Relaxed surfaces of HNYS2In (R-3m)

Miller indices refer to the conventional cell with roughly a = 3.8 Å, c = 52.0 Å. A slab's termination, or an adsorbate's site, needn't be the most stable one. Unless it was free, the lattice is the bulk crystal's, which may come from another functional.

A (0001) slab (2 H, 2 In, 2 N, 4 S and 2 Y atoms), relaxed in r2SCAN:
12
Lattice="3.7314 0 0 -1.8657 3.2315 0 0 0 29.8543" pbc="T T F"
S 0 0 7.548
In 0 2.154 8.806
S 1.866 1.077 10.604
Y 0 0 12.51
N 0 2.154 13.338
H 0 2.154 14.366
H 1.866 1.077 15.488
N 1.866 1.077 16.516
Y 0 0 17.344
S 0 2.154 19.251
In 1.866 1.077 21.048
S 0 0 22.307

A (0001) slab (2 H, 2 In, 2 N, 4 S and 2 Y atoms), relaxed in r2SCAN:
12
Lattice="3.7314 0 0 -1.8657 3.2315 0 0 0 32.0841" pbc="T T F"
H 0 0 7.536
N 0 0 8.562
Y 0 2.154 9.386
S 1.866 1.077 11.295
In 0 0 13.093
S 0 2.154 14.353
S 1.866 1.077 17.731
In 0 0 18.992
S 0 2.154 20.79
Y 1.866 1.077 22.698
N 0 0 23.522
H 0 0 24.548

A (0001) slab (4 H, 4 In, 4 N, 8 S and 4 Y atoms), relaxed in r2SCAN with the first 14 atoms held:
24
Lattice="3.7314 0 0 -1.8657 3.2315 0 0 0 47.7794" pbc="T T F"
H 0 2.154 14.357
H 1.866 1.077 15.498
N 1.866 1.077 16.526
Y 0 0 17.331
S 0 2.154 19.211
In 1.866 1.077 20.978
S 0 0 22.204
S 0 2.154 25.575
In 1.866 1.077 26.801
S 0 0 28.569
Y 0 2.154 30.448
N 1.866 1.077 31.253
H 1.866 1.077 32.282
H 0 0 33.423
S 0 0 7.537
In 0 2.154 8.796
S 1.866 1.077 10.594
Y 0 0 12.501
N 0 2.154 13.329
N 0 0 34.45
Y 0 2.154 35.278
S 1.866 1.077 37.186
In 0 0 38.984
S 0 2.154 40.243
